Relaxed point defects in Ac2ZnO4 (Pnma)

Each is one defect in a periodic cell, named by the atoms that it adds and removes. Nearby atoms may have rearranged, and its site needn't be the most stable one. Unless it was free, the lattice is the bulk crystal's, which may come from another functional.

One O vacancy (Ac24O47Zn12, charge +2), loosely relaxed in r2SCAN:
83
Lattice="0 0 11.1567 11.7569 0 0 0 11.9963 0" pbc="T T T"
O 3.01 5.006 0.385
O 3.006 8.989 0.385
Ac 4.628 3.111 1.024
Ac 4.513 7.001 1.012
Ac 4.628 10.88 1.023
O 5.968 0.997 1.181
O 6.08 5.004 1.219
O 6.084 8.99 1.218
Zn 9.375 3.038 1.374
Zn 9.453 6.998 1.356
Zn 9.373 10.957 1.375
Ac 0.814 1 1.921
O 11.279 6.999 1.892
O 11.171 3.069 1.988
O 11.17 10.928 1.987
Ac 1.054 4.995 2.084
Ac 1.054 9.002 2.085
O 2.485 2.81 2.465
O 2.486 11.187 2.464
O 2.487 6.997 2.655
O 8.328 2.987 2.95
O 8.39 6.997 2.924
O 8.328 11.005 2.951
Ac 6.903 1 3.497
Ac 6.946 5.022 3.541
Ac 6.944 8.971 3.54
O 5.343 3.038 3.572
O 5.344 10.956 3.571
O 5.363 6.996 3.682
Zn 3.508 2.957 4.072
Zn 3.509 11.038 4.071
O 0.084 1.001 4.217
Zn 3.539 6.997 4.229
O 0.198 4.963 4.378
O 0.197 9.032 4.378
Ac 10.34 3.016 4.579
Ac 10.429 6.996 4.566
Ac 10.343 10.982 4.579
O 8.816 1.001 5.22
O 8.884 5.023 5.212
O 8.885 8.975 5.213
O 2.967 3.004 5.848
O 2.968 10.991 5.846
O 2.895 6.997 5.969
Ac 1.447 0.999 6.208
Ac 1.38 4.986 6.603
Ac 1.381 9.012 6.601
O 11.614 7 6.808
O 11.698 2.868 6.869
Zn 8.229 5.004 6.942
Zn 8.23 8.992 6.942
O 11.697 11.128 6.87
Zn 8.226 1.002 6.976
O 6.392 1 7.528
O 6.402 4.991 7.463
O 6.404 9.004 7.463
Ac 4.855 3.035 7.638
Ac 4.825 6.998 7.644
Ac 4.855 10.96 7.637
O 3.403 4.975 8.23
O 3.403 9.022 8.23
O 3.276 0.996 8.31
O 9.319 0.999 8.528
O 9.307 4.97 8.501
O 9.306 9.026 8.502
Ac 10.694 3.027 9.128
Ac 10.75 6.996 9.087
Ac 10.695 10.97 9.129
O 0.524 4.981 9.292
O 0.523 9.014 9.291
Zn 1.983 0.99 9.492
Zn 2.352 5 9.807
Zn 2.351 8.996 9.806
O 5.707 3.011 9.925
O 5.72 6.997 9.926
O 5.71 10.988 9.924
Ac 7.251 1.003 10.133
Ac 7.272 5.015 10.118
Ac 7.27 8.977 10.119
O 0.451 0.997 10.359
O 8.769 3.014 10.784
O 8.801 6.998 10.771
O 8.767 10.981 10.784

One O vacancy (Ac24O47Zn12, charge +1, atomic moments summing to 0.5 μB), loosely relaxed in r2SCAN:
83
Lattice="0 0 11.1567 11.7569 0 0 0 11.9963 0" pbc="T T T"
O 3.019 5.014 0.381
O 3.019 8.979 0.382
Ac 4.591 3.073 1.003
Ac 4.521 6.997 1.02
Ac 4.592 10.92 1.003
O 5.987 0.998 1.184
O 6.066 4.987 1.216
O 6.066 9.005 1.216
Zn 9.376 3.036 1.371
Zn 9.445 6.996 1.356
Zn 9.377 10.96 1.37
Ac 0.847 0.999 1.881
O 11.271 6.997 1.892
O 11.182 3.075 1.958
O 11.182 10.921 1.956
Ac 1.069 4.991 2.077
Ac 1.069 9.004 2.078
O 2.489 2.849 2.487
O 2.489 11.145 2.487
O 2.492 6.997 2.657
O 8.335 2.99 2.947
O 8.379 6.996 2.924
O 8.336 11.003 2.948
Ac 6.903 0.998 3.493
Ac 6.937 5.008 3.528
Ac 6.938 8.986 3.528
O 5.343 3.023 3.577
O 5.343 10.969 3.577
O 5.368 6.997 3.695
Zn 3.508 2.963 4.092
Zn 3.509 11.031 4.093
O 0.114 1 4.229
Zn 3.542 6.997 4.231
O 0.196 4.978 4.372
O 0.195 9.016 4.371
Ac 10.367 3.006 4.567
Ac 10.414 6.997 4.564
Ac 10.368 10.99 4.567
O 8.834 1.001 5.21
O 8.878 5.01 5.206
O 8.878 8.986 5.207
O 2.943 3.018 5.859
O 2.943 10.976 5.859
O 2.889 6.996 5.967
Ac 1.434 0.999 6.339
Ac 1.368 4.987 6.609
Ac 1.367 9.009 6.608
O 11.657 2.911 6.836
O 11.598 6.998 6.803
O 11.657 11.085 6.837
Zn 8.227 4.983 6.942
Zn 8.227 9.014 6.942
Zn 8.222 1 6.96
O 6.386 1 7.503
O 6.393 4.975 7.451
O 6.393 9.02 7.451
Ac 4.833 6.998 7.643
Ac 4.812 3.003 7.658
Ac 4.814 10.993 7.657
O 3.223 1.001 8.248
O 3.4 4.986 8.224
O 3.4 9.011 8.225
O 9.306 1 8.517
O 9.292 4.976 8.506
O 9.292 9.021 8.507
Ac 10.732 2.997 9.13
Ac 10.723 6.998 9.092
Ac 10.732 11 9.132
O 0.526 4.996 9.29
O 0.526 8.998 9.291
Zn 2.354 4.988 9.805
Zn 2.354 9.007 9.806
Zn 2.299 1 9.879
O 5.713 3.009 9.926
O 5.709 6.998 9.927
O 5.711 10.99 9.926
O 0.422 1.001 10.117
Ac 7.246 0.999 10.126
Ac 7.264 5.014 10.113
Ac 7.262 8.983 10.113
O 8.768 3.009 10.781
O 8.786 6.998 10.778
O 8.767 10.988 10.781

One Zn vacancy (Ac24O48Zn11, charge -2), loosely relaxed in r2SCAN:
83
Lattice="0 0 11.1567 11.7569 0 0 0 11.9963 0" pbc="T T T"
O 2.993 5.018 0.371
O 2.993 8.978 0.371
O 3.144 0.999 0.729
Ac 4.488 2.952 1.012
Ac 4.535 6.999 1.017
Ac 4.489 11.043 1.012
O 6.136 0.999 1.241
O 6.088 5.026 1.234
O 6.089 8.968 1.234
Zn 9.439 2.993 1.358
Zn 9.399 6.998 1.357
Zn 9.439 11.002 1.357
O 11.268 3 1.861
O 11.226 6.998 1.87
O 11.268 10.996 1.861
Ac 1.052 5.004 2.048
Ac 1.052 8.991 2.048
Ac 1.141 0.999 2.056
O 2.494 6.997 2.641
O 2.476 3.099 2.688
O 2.476 10.895 2.687
O 8.388 3 2.935
O 8.363 6.997 2.938
O 8.388 10.994 2.935
Ac 6.946 1 3.519
Ac 6.937 4.988 3.511
Ac 6.937 9.008 3.511
O 5.376 2.992 3.72
O 5.373 6.998 3.714
O 5.376 11.005 3.719
Zn 3.547 3.047 4.237
Zn 3.54 6.998 4.214
Zn 3.548 10.948 4.236
O 0.173 5.021 4.339
O 0.173 8.973 4.339
O 0.198 1 4.356
Ac 10.451 2.979 4.556
Ac 10.39 6.998 4.557
Ac 10.451 11.017 4.556
O 8.902 1.001 5.195
O 8.874 4.995 5.198
O 8.874 9.003 5.198
O 2.859 3.092 5.95
O 2.879 6.997 5.941
O 2.86 10.901 5.949
Ac 1.352 5.008 6.601
Ac 1.352 8.989 6.601
Ac 1.391 0.998 6.768
O 11.565 3.054 6.792
O 11.545 6.999 6.799
O 11.564 10.943 6.792
Zn 8.207 1.001 6.914
Zn 8.207 5.011 6.93
Zn 8.208 8.987 6.93
O 6.389 1 7.41
O 6.384 5.023 7.446
O 6.384 8.973 7.446
Ac 4.78 2.959 7.642
Ac 4.815 6.999 7.633
Ac 4.78 11.037 7.642
O 3.497 1 7.979
O 3.369 5.03 8.235
O 3.369 8.967 8.235
O 9.197 1.001 8.514
O 9.245 5.019 8.508
O 9.245 8.979 8.508
O 0.325 1 9.061
Ac 10.714 2.955 9.09
Ac 10.679 6.998 9.093
Ac 10.715 11.042 9.089
O 0.492 5.018 9.291
O 0.492 8.978 9.291
Zn 2.318 5.016 9.802
Zn 2.318 8.981 9.802
O 5.713 3 9.935
O 5.692 6.998 9.928
O 5.713 10.999 9.935
Ac 7.234 1 10.136
Ac 7.225 4.985 10.13
Ac 7.224 9.01 10.13
O 8.758 3.002 10.794
O 8.747 6.998 10.785
O 8.758 10.995 10.793

One Zn vacancy (Ac24O48Zn11, charge -1, atomic moments summing to 0.9 μB), relaxed in r2SCAN:
83
Lattice="0 0 11.1567 11.7569 0 0 0 11.9963 0" pbc="T T T"
O 2.982 5.018 0.369
O 2.983 8.977 0.369
O 3.106 1.002 0.69
Ac 4.473 2.949 1.003
Ac 4.518 6.997 1.022
Ac 4.47 11.048 1.003
O 6.128 1 1.218
O 6.075 5.022 1.226
O 6.074 8.973 1.225
Zn 9.449 2.992 1.347
Zn 9.448 11.004 1.347
Zn 9.4 6.997 1.353
O 11.274 2.993 1.854
O 11.223 6.998 1.876
O 11.273 11.003 1.854
Ac 1.141 0.999 2.053
Ac 1.049 5.004 2.053
Ac 1.05 8.991 2.053
O 2.478 3.094 2.696
O 2.491 6.997 2.653
O 2.478 10.901 2.695
O 8.394 3.003 2.92
O 8.363 6.997 2.934
O 8.394 10.993 2.92
Ac 6.946 1 3.499
Ac 6.934 4.99 3.499
Ac 6.934 9.005 3.498
O 5.387 2.99 3.713
O 5.374 6.998 3.714
O 5.387 11.007 3.712
Zn 3.566 3.036 4.235
Zn 3.544 6.997 4.22
Zn 3.565 10.96 4.234
O 0.163 5.013 4.347
O 0.163 8.98 4.347
O 0.188 1 4.361
Ac 10.428 2.99 4.547
Ac 10.428 11.007 4.547
Ac 10.387 6.997 4.556
O 8.885 1.001 5.206
O 8.863 4.99 5.203
O 8.864 9.008 5.202
O 2.884 6.996 5.95
O 2.876 3.042 5.956
O 2.877 10.952 5.955
Ac 1.355 5.006 6.581
Ac 1.357 8.99 6.582
Ac 1.38 1 6.659
O 11.567 3.034 6.799
O 11.559 6.999 6.799
O 11.568 10.963 6.799
Zn 8.22 1.001 6.936
Zn 8.184 4.979 6.926
Zn 8.184 9.018 6.925
O 6.398 1.001 7.464
O 6.367 4.993 7.462
O 6.369 8.999 7.463
Ac 4.815 6.997 7.64
Ac 4.777 2.977 7.68
Ac 4.777 11.019 7.679
O 3.39 0.999 8.121
O 3.366 5.019 8.234
O 3.368 8.978 8.234
O 9.289 1 8.501
O 9.249 4.994 8.494
O 9.249 9.006 8.494
O 0.458 0.997 9.109
Ac 10.705 3.025 9.086
Ac 10.679 6.998 9.078
Ac 10.705 10.971 9.087
O 0.488 5.02 9.282
O 0.489 8.973 9.281
Zn 2.313 5.018 9.803
Zn 2.314 8.978 9.803
O 5.721 3.003 9.936
O 5.691 6.998 9.927
O 5.723 10.997 9.936
Ac 7.25 1.003 10.144
Ac 7.223 4.997 10.148
Ac 7.224 8.999 10.147
O 8.78 3.009 10.774
O 8.759 6.999 10.773
O 8.778 10.989 10.774

One Ac vacancy (Ac23O48Zn12, charge -3), relaxed in r2SCAN:
83
Lattice="0 0 11.1567 11.7569 0 0 0 11.9963 0" pbc="T T T"
O 3.097 0.997 0.303
O 3.035 5.027 0.417
O 3.034 8.964 0.418
Ac 4.524 2.967 0.991
Ac 4.523 11.023 0.99
Ac 4.547 6.998 1.052
O 6.125 0.997 1.178
O 6.085 5.01 1.244
O 6.087 8.982 1.243
Zn 9.422 3.053 1.339
Zn 9.422 10.941 1.339
Zn 9.423 6.996 1.376
O 11.287 3.147 1.592
O 11.287 10.848 1.591
Ac 0.932 0.998 1.73
O 11.248 6.998 1.896
Ac 1.069 4.997 2.065
Ac 1.07 8.997 2.066
O 2.451 2.944 2.557
O 2.452 11.048 2.557
O 2.53 6.996 2.679
O 8.418 3.029 2.933
O 8.356 6.995 2.94
O 8.418 10.963 2.933
Ac 6.976 0.999 3.455
O 5.382 2.945 3.543
Ac 6.935 4.983 3.533
Ac 6.935 9.009 3.533
O 5.384 11.045 3.541
O 5.377 6.996 3.737
O 11.583 0.999 3.854
Zn 3.519 3.053 4.098
Zn 3.521 10.934 4.097
O 0.191 4.999 4.342
Zn 3.541 6.998 4.279
O 0.189 8.993 4.343
Ac 10.462 2.951 4.636
Ac 10.405 6.995 4.583
Ac 10.464 11.046 4.637
O 8.837 1 5.221
O 8.835 5.035 5.219
O 8.837 8.96 5.218
O 3.214 3.525 5.829
O 3.218 10.457 5.826
O 2.872 6.996 6.002
Ac 1.365 4.947 6.611
Ac 1.365 9.046 6.612
O 11.566 6.998 6.809
O 11.373 3.243 6.864
O 11.375 10.752 6.865
Zn 8.219 0.998 6.959
Zn 8.235 4.981 6.969
Zn 8.235 9.013 6.969
O 6.379 0.997 7.444
O 6.392 4.994 7.487
O 6.393 8.999 7.488
Ac 4.751 2.986 7.649
Ac 4.802 6.997 7.649
Ac 4.751 11.005 7.649
O 3.457 0.997 8.338
O 3.383 5.025 8.317
O 3.383 8.969 8.32
O 9.291 0.998 8.517
O 9.247 5.016 8.562
O 9.247 8.978 8.562
Ac 10.747 2.985 9.137
Ac 10.695 6.996 9.093
Ac 10.748 11.009 9.136
O 0.498 5.03 9.382
O 0.497 8.963 9.384
Zn 2.239 0.994 9.721
O 5.719 3.019 9.937
Zn 2.319 5.035 9.864
O 5.691 6.997 9.943
Zn 2.318 8.958 9.865
O 5.721 10.976 9.937
O 0.375 0.999 10.043
Ac 7.238 1 10.097
Ac 7.231 4.994 10.133
Ac 7.229 8.998 10.133
O 8.722 2.995 10.767
O 8.762 6.997 10.806
O 8.722 10.999 10.767

One Ac vacancy (Ac23O48Zn12, charge -2, atomic moments summing to 0.9 μB), loosely relaxed in r2SCAN:
83
Lattice="0 0 11.1567 11.7569 0 0 0 11.9963 0" pbc="T T T"
O 3.069 0.995 0.256
O 3.033 5.019 0.415
O 3.034 8.97 0.414
Ac 4.533 2.976 0.993
Ac 4.534 11.013 0.995
Ac 4.54 6.994 1.059
O 6.112 0.996 1.169
O 6.077 4.998 1.239
O 6.077 8.989 1.238
Zn 9.42 3.053 1.34
Zn 9.422 10.939 1.339
Zn 9.433 6.993 1.374
O 11.283 3.138 1.607
O 11.284 10.855 1.607
Ac 0.919 0.996 1.744
O 11.253 6.998 1.904
Ac 1.069 4.996 2.067
Ac 1.07 8.996 2.066
O 2.465 2.927 2.559
O 2.464 11.062 2.56
O 2.529 6.995 2.682
O 8.412 3.023 2.93
O 8.362 6.994 2.937
O 8.413 10.963 2.929
Ac 6.973 0.995 3.449
O 5.376 2.95 3.541
Ac 6.941 4.99 3.526
Ac 6.941 8.999 3.523
O 5.374 11.038 3.544
O 5.379 6.996 3.741
O 11.61 0.998 3.868
Zn 3.524 3.047 4.103
Zn 3.522 10.953 4.104
O 0.19 4.998 4.346
Zn 3.543 6.995 4.28
O 0.19 8.993 4.346
Ac 10.454 2.963 4.632
Ac 10.403 6.996 4.588
Ac 10.455 11.031 4.634
O 8.832 0.997 5.222
O 8.836 5.027 5.219
O 8.836 8.965 5.216
O 3.226 3.52 5.834
O 3.213 10.504 5.839
O 2.881 7.001 6.007
Ac 1.364 4.959 6.612
Ac 1.363 9.038 6.611
O 11.58 6.999 6.815
O 11.378 3.237 6.869
O 11.372 10.759 6.867
Zn 8.21 0.997 6.96
Zn 8.233 4.979 6.967
Zn 8.232 9.013 6.965
O 6.374 0.998 7.467
O 6.391 4.981 7.487
O 6.39 9.011 7.485
Ac 4.77 3.006 7.65
Ac 4.813 6.998 7.654
Ac 4.771 10.989 7.651
O 3.412 0.999 8.341
O 3.391 5.023 8.312
O 3.393 8.976 8.313
O 9.291 0.998 8.514
O 9.251 5.011 8.558
O 9.249 8.982 8.556
Ac 10.743 2.994 9.146
Ac 10.701 6.997 9.1
Ac 10.743 10.998 9.144
O 0.507 5.026 9.357
O 0.508 8.967 9.353
Zn 2.209 0.995 9.711
O 5.708 3.018 9.922
Zn 2.324 5.034 9.861
O 5.692 6.997 9.947
Zn 2.323 8.96 9.86
O 5.708 10.976 9.923
O 0.383 0.995 10.059
Ac 7.244 0.997 10.1
Ac 7.235 5.005 10.136
Ac 7.236 8.988 10.135
O 8.718 2.995 10.768
O 8.767 6.996 10.805
O 8.719 10.997 10.768

One interstitial O atom (Ac24O49Zn12, charge -2), relaxed in r2SCAN:
85
Lattice="0 0 11.1567 11.7569 0 0 0 11.9963 0" pbc="T T T"
O 2.884 1.02 0.363
O 2.935 5.039 0.356
O 2.933 8.994 0.355
Ac 4.451 3.016 1
Ac 4.49 7.014 1.02
Ac 4.449 11.007 0.999
O 5.814 1.015 1.178
O 6.002 5.027 1.214
O 6.004 8.997 1.211
O 8.702 1.007 1.326
Zn 9.405 2.819 1.346
Zn 9.401 11.189 1.349
Zn 9.391 7.008 1.351
O 11.263 3.049 1.912
O 11.222 7.012 1.864
O 11.26 10.976 1.914
Ac 0.987 1.013 2.066
Ac 1.018 5.003 2.059
Ac 1.016 9.021 2.059
O 2.452 7.015 2.648
O 2.463 3.019 2.665
O 2.463 11.006 2.664
O 8.34 7.004 2.917
O 8.393 3.238 2.993
O 8.39 10.778 2.997
Ac 7.113 1.013 3.248
Ac 6.901 5.011 3.524
Ac 6.9 9.002 3.522
O 5.372 2.989 3.586
O 5.374 11.034 3.585
O 5.306 7.012 3.691
Zn 3.586 2.971 4.205
Zn 3.495 7.021 4.22
Zn 3.587 11.039 4.202
O 0.151 1.015 4.353
O 0.171 5.028 4.353
O 0.171 8.997 4.353
Ac 10.36 3.036 4.528
Ac 10.369 7.012 4.546
Ac 10.362 10.987 4.527
O 8.876 1.015 5.184
O 8.868 5.073 5.22
O 8.869 8.951 5.215
O 2.901 3 5.935
O 2.903 11.023 5.934
O 2.859 7.017 5.96
Ac 1.332 1.011 6.566
Ac 1.345 5.006 6.576
Ac 1.343 9.022 6.577
O 11.578 3.024 6.779
O 11.586 7.013 6.793
O 11.575 11.003 6.777
Zn 8.167 1.023 6.912
Zn 8.169 5.058 6.925
Zn 8.17 8.963 6.919
O 6.321 1.019 7.306
O 6.344 5.019 7.423
O 6.346 9.006 7.423
Ac 4.792 7.013 7.644
Ac 4.833 2.981 7.672
Ac 4.836 11.048 7.669
O 3.345 1.018 8.235
O 3.365 5.007 8.216
O 3.367 9.028 8.216
O 9.209 1.016 8.503
O 9.253 5.071 8.462
O 9.253 8.953 8.457
Ac 10.65 3.035 9.061
Ac 10.678 7.013 9.078
Ac 10.649 10.99 9.058
O 0.447 1.018 9.231
O 0.485 5.011 9.243
O 0.484 9.018 9.244
Zn 2.257 1.025 9.784
Zn 2.303 5.029 9.776
Zn 2.302 9.019 9.775
O 5.723 3.003 9.941
O 5.624 7.01 9.919
O 5.726 11.03 9.939
Ac 7.228 5.017 10.147
Ac 7.226 9.002 10.142
Ac 7.374 1.016 10.38
O 8.814 3.246 10.707
O 8.813 10.773 10.707
O 8.749 7.007 10.769

One interstitial O atom (Ac24O49Zn12, charge -1, atomic moments summing to 0.9 μB), loosely relaxed in r2SCAN:
85
Lattice="0 0 11.1567 11.7569 0 0 0 11.9963 0" pbc="T T T"
O 2.893 1.018 0.363
O 2.938 5.04 0.356
O 2.937 8.996 0.356
Ac 4.447 3.015 0.995
Ac 4.485 7.014 1.014
Ac 4.449 11.009 0.995
O 5.835 1.015 1.178
O 6.005 5.023 1.212
O 6.006 9.001 1.211
O 8.72 1.008 1.336
Zn 9.411 2.817 1.349
Zn 9.391 7.008 1.35
Zn 9.407 11.193 1.351
O 11.248 3.049 1.888
O 11.217 7.012 1.877
O 11.247 10.977 1.891
Ac 0.998 1.013 2.069
Ac 1.02 5.01 2.063
Ac 1.016 9.014 2.061
O 2.461 7.017 2.649
O 2.462 3.013 2.662
O 2.46 11.01 2.66
O 8.389 3.185 2.946
O 8.335 7.006 2.917
O 8.387 10.826 2.951
Ac 7.036 1.009 3.299
Ac 6.896 5.017 3.507
Ac 6.896 8.999 3.509
O 5.374 2.985 3.602
O 5.374 11.034 3.6
O 5.323 7.011 3.699
Zn 3.578 2.973 4.204
Zn 3.503 7.023 4.221
Zn 3.577 11.032 4.201
O 0.146 1.013 4.351
O 0.166 5.023 4.353
O 0.164 9.002 4.353
Ac 10.374 3.031 4.544
Ac 10.37 7.011 4.548
Ac 10.372 10.991 4.547
O 8.851 1.017 5.181
O 8.856 5.045 5.202
O 8.854 8.976 5.207
O 2.9 3.004 5.934
O 2.901 11.019 5.933
O 2.864 7.017 5.958
Ac 1.348 1.014 6.566
Ac 1.351 5.008 6.575
Ac 1.349 9.018 6.577
O 11.576 3.02 6.777
O 11.58 7.013 6.788
O 11.575 11.009 6.778
Zn 8.174 1.023 6.921
Zn 8.177 5.035 6.92
Zn 8.175 8.984 6.925
O 6.343 1.018 7.387
O 6.354 5.018 7.436
O 6.352 9.008 7.439
Ac 4.796 7.014 7.637
Ac 4.828 2.988 7.66
Ac 4.829 11.04 7.66
O 3.358 1.018 8.226
O 3.372 5.011 8.217
O 3.371 9.025 8.219
O 9.217 1.017 8.511
O 9.248 5.043 8.472
O 9.247 8.985 8.476
Ac 10.671 3.03 9.056
Ac 10.676 7.012 9.069
Ac 10.67 10.999 9.057
O 0.465 1.018 9.223
O 0.486 5.016 9.235
O 0.483 9.017 9.237
Zn 2.279 1.025 9.778
Zn 2.303 5.033 9.774
Zn 2.3 9.016 9.776
O 5.717 3.002 9.938
O 5.651 7.012 9.922
O 5.719 11.026 9.937
Ac 7.222 5.019 10.143
Ac 7.22 9 10.143
Ac 7.304 1.013 10.3
O 8.805 3.184 10.745
O 8.804 10.832 10.746
O 8.748 7.007 10.769

One interstitial Zn atom (Ac24O48Zn13, charge +2), loosely relaxed in r2SCAN:
85
Lattice="0 0 11.1567 11.7569 0 0 0 11.9963 0" pbc="T T T"
O 2.919 0.876 0.302
O 2.92 5.121 0.304
O 3.039 8.993 0.404
Ac 4.195 2.998 0.546
Ac 4.513 7.014 1.049
Ac 4.512 10.976 1.048
O 6.03 8.995 1.237
O 6.06 1.345 1.289
Zn 7.12 2.997 1.278
O 6.061 4.648 1.29
Zn 9.687 2.996 1.361
Zn 9.387 6.932 1.372
Zn 9.387 11.055 1.373
O 11.223 6.947 1.894
O 11.224 11.043 1.895
O 11.387 2.998 1.973
Ac 1.008 8.994 2.042
Ac 1.103 0.948 2.134
Ac 1.103 5.047 2.135
O 2.704 2.997 2.585
O 2.496 7.042 2.65
O 2.494 10.948 2.649
O 8.333 2.996 2.833
O 8.318 6.939 2.947
O 8.318 11.048 2.947
Ac 6.943 8.997 3.508
Ac 6.869 0.961 3.744
Ac 6.867 5.033 3.744
O 5.348 6.995 3.69
O 5.346 10.998 3.69
Zn 3.65 2.998 4.203
Zn 3.523 7.039 4.236
Zn 3.522 10.953 4.235
O 0.157 8.996 4.33
O 0.172 1.002 4.372
O 0.172 4.991 4.373
O 5.539 2.996 4.55
Ac 10.408 2.997 4.599
Ac 10.388 7.001 4.561
Ac 10.385 10.991 4.562
O 8.876 1.025 5.202
O 8.876 4.971 5.201
O 8.845 8.995 5.211
O 2.786 2.998 5.888
O 2.868 7.012 5.96
O 2.867 10.978 5.96
Ac 1.352 0.997 6.589
Ac 1.353 4.999 6.59
Ac 1.332 8.995 6.598
O 11.528 2.998 6.818
O 11.548 7.009 6.808
O 11.548 10.983 6.808
Zn 8.245 0.992 6.937
Zn 8.245 5.003 6.936
Zn 8.186 8.993 6.947
O 6.407 0.904 7.407
Ac 4.878 3 7.37
O 6.408 5.093 7.407
O 6.371 8.996 7.516
Ac 4.78 7.018 7.652
Ac 4.779 10.973 7.653
O 3.419 1.046 8.189
O 3.418 4.953 8.191
O 3.34 8.995 8.255
O 9.248 1.045 8.532
O 9.247 4.948 8.533
O 9.245 8.995 8.523
Ac 10.711 2.997 9.064
Ac 10.684 7.002 9.1
Ac 10.686 10.986 9.098
O 0.483 1.002 9.214
O 0.482 4.99 9.216
O 0.479 8.992 9.355
Zn 2.301 0.907 9.7
Zn 2.301 5.091 9.702
O 5.749 2.997 9.757
Zn 2.313 8.985 9.842
Ac 7.194 0.942 9.988
Ac 7.192 5.053 9.988
O 5.665 6.983 9.972
O 5.665 11.011 9.973
Ac 7.234 8.996 10.153
O 8.725 6.964 10.79
O 8.727 11.026 10.79
O 8.584 2.996 11.013

One interstitial Ac atom (Ac25O48Zn12, charge +3), loosely relaxed in r2SCAN:
85
Lattice="0 0 11.1567 11.7569 0 0 0 11.9963 0" pbc="T T T"
O 2.97 4.983 0.226
O 2.97 9.014 0.228
O 2.48 1.001 0.718
Ac 4.453 3.066 0.802
Ac 4.454 10.929 0.802
Ac 4.529 7 1
Ac 0.03 0.999 1.086
O 5.994 4.893 1.225
O 5.995 9.103 1.225
Zn 9.139 3.114 1.346
Zn 9.47 6.998 1.315
Zn 9.139 10.881 1.347
O 11.05 3.188 1.723
O 11.049 10.807 1.723
O 11.295 6.999 1.853
Ac 1.094 5.032 2.008
Ac 1.095 8.964 2.009
O 5.039 1 2.236
O 2.507 6.998 2.568
O 2.961 3.453 2.815
O 2.963 10.543 2.814
O 8.219 2.883 2.942
O 8.41 6.998 2.899
O 8.217 11.111 2.941
Ac 2.725 1 3.53
Ac 6.979 5.023 3.53
Ac 6.977 8.973 3.531
O 0.314 1 3.635
O 5.384 6.998 3.654
Ac 6.846 1 3.934
Zn 3.55 6.998 4.153
O 0.2 4.97 4.276
O 0.199 9.025 4.277
Ac 10.451 2.999 4.433
Zn 3.947 3.609 4.394
Zn 3.946 10.385 4.395
Ac 10.45 10.999 4.432
Ac 10.438 6.996 4.5
O 5.716 3.252 4.852
O 5.715 10.747 4.851
O 9.06 1.001 5.166
O 8.938 4.961 5.159
O 8.94 9.036 5.159
O 2.859 2.697 5.725
O 2.858 11.294 5.728
O 2.899 6.996 5.884
Ac 1.365 4.995 6.493
Ac 1.368 9.001 6.494
O 11.606 2.928 6.709
O 11.637 6.999 6.727
O 11.605 11.067 6.709
Ac 1.399 0.999 6.868
Zn 8.37 1 6.865
Zn 8.203 4.999 6.864
Zn 8.204 8.997 6.863
O 6.539 0.999 7.392
Ac 4.937 3.009 7.465
Ac 4.936 10.986 7.464
O 6.439 5.045 7.557
Ac 4.833 6.998 7.608
O 6.44 8.95 7.554
O 3.42 4.913 8.056
O 3.421 9.083 8.058
O 3.354 1.002 8.422
O 9.272 5.025 8.446
O 9.273 8.972 8.446
O 9.347 1 8.464
Ac 10.662 3.093 8.981
Ac 10.731 6.997 9.02
Ac 10.663 10.904 8.983
O 0.541 4.982 9.096
O 0.541 9.012 9.096
O 0.429 1.001 9.615
Zn 2.365 4.971 9.63
Zn 2.365 9.024 9.631
Ac 7.343 1 9.892
O 5.768 2.922 9.863
O 5.682 6.998 9.931
O 5.768 11.073 9.862
Zn 2.352 1.003 9.974
Ac 7.248 5.021 10.077
Ac 7.246 8.973 10.076
O 8.77 2.955 10.704
O 8.783 6.998 10.748
O 8.77 11.039 10.704

O in place of one Zn atom (Ac24O49Zn11, charge +2), loosely relaxed in r2SCAN:
84
Lattice="0 0 11.1567 11.7569 0 0 0 11.9963 0" pbc="T T T"
O 2.992 4.986 0.384
O 2.99 8.99 0.379
Ac 4.553 3.059 1.029
Ac 4.504 6.99 1.015
Ac 4.559 10.928 1.012
O 5.966 0.999 1.196
O 6.049 4.972 1.221
O 6.041 9.006 1.216
Zn 9.401 3.001 1.367
Zn 9.455 6.988 1.357
Zn 9.409 10.988 1.362
O 11.22 2.991 1.924
O 11.278 6.988 1.891
O 11.218 10.989 1.945
Ac 0.966 0.999 2.09
Ac 1.063 4.984 2.085
Ac 1.058 8.987 2.081
O 2.51 2.879 2.607
O 2.512 11.105 2.592
O 2.492 6.991 2.655
O 8.338 2.98 2.928
O 8.378 6.993 2.915
O 8.334 10.996 2.912
Ac 6.897 0.983 3.504
Ac 6.938 5.006 3.532
Ac 6.928 8.983 3.518
O 5.347 3.008 3.677
O 5.371 6.991 3.664
O 5.335 10.967 3.664
Zn 3.519 2.899 4.224
Zn 3.557 6.99 4.223
Zn 3.514 11.083 4.219
O 0.149 0.987 4.362
O 0.19 4.962 4.365
O 0.191 9.011 4.361
Ac 10.346 3.007 4.581
Ac 10.413 6.99 4.554
Ac 10.34 10.968 4.57
O 8.809 0.984 5.218
O 8.875 5.011 5.199
O 8.861 8.965 5.202
O 2.94 2.884 5.998
O 2.907 6.991 5.961
O 2.932 11.101 5.993
Ac 1.291 0.997 6.604
Ac 1.378 4.981 6.596
Ac 1.373 8.987 6.591
O 11.573 2.987 6.811
O 11.611 6.987 6.8
O 11.566 10.981 6.786
Zn 8.246 5.015 6.936
Zn 8.227 8.998 6.935
Zn 8.173 0.989 6.954
O 6.406 5.01 7.44
O 6.346 0.996 7.544
O 6.398 9.026 7.464
Ac 4.901 3.098 7.626
Ac 4.82 7 7.651
Ac 4.868 10.92 7.672
O 3.418 4.988 8.23
O 3.408 9.007 8.238
O 9.259 1.008 8.504
O 9.286 4.991 8.51
O 9.28 9.013 8.504
O 3.276 1.041 8.712
Ac 10.703 3.009 9.101
Ac 10.742 6.985 9.089
Ac 10.696 10.976 9.078
O 0.504 0.881 9.195
O 0.523 8.997 9.241
O 0.532 4.98 9.252
O 2.496 1.519 9.751
Zn 2.352 4.988 9.8
Zn 2.332 9.012 9.802
O 5.703 3.016 9.924
O 5.725 6.995 9.933
O 5.723 10.969 9.933
Ac 7.244 1.007 10.146
Ac 7.279 5.008 10.148
Ac 7.273 8.978 10.16
O 8.77 2.995 10.785
O 8.798 6.995 10.777
O 8.783 10.993 10.779
O 2.854 0.97 10.952
